Relaxed crystal structures

Hf2TiO6 (P21/c), relaxed in r2SCAN+rVV10:
{"group": "P2_1/c", "cell": {"a": 14.993, "b": 5.09, "c": 5.215, "beta": 99.57}, "sites": [["Hf", "4e", 0.0949, 0.0414, 0.2076], ["Ti", "4e", 0.43, 0.0581, 0.2243], ["Hf", "4e", 0.7507, 0.0428, 0.2061], ["O", "4e", 0.0249, 0.3408, 0.3367], ["O", "4e", 0.3635, 0.3159, 0.3596], ["O", "4e", 0.6794, 0.3402, 0.3405], ["O", "4e", 0.1547, 0.756, 0.4808], ["O", "4e", 0.4838, 0.7647, 0.4459], ["O", "4e", 0.8108, 0.7581, 0.4803]]}

Ti3O5 (C2/c), relaxed in r2SCAN+rVV10:
{"group": "C2/c", "cell": {"a": 10.179, "b": 5.029, "c": 7.124, "beta": 111.47}, "sites": [["Ti", "4a", 0, 0, 0], ["Ti", "8f", 0.1307, 0.5058, 0.2187], ["O", "8f", 0.1896, 0.1542, 0.1552], ["O", "8f", 0.0808, 0.3421, 0.442], ["O", "4e", 0, 0.8069, 0.25]]}
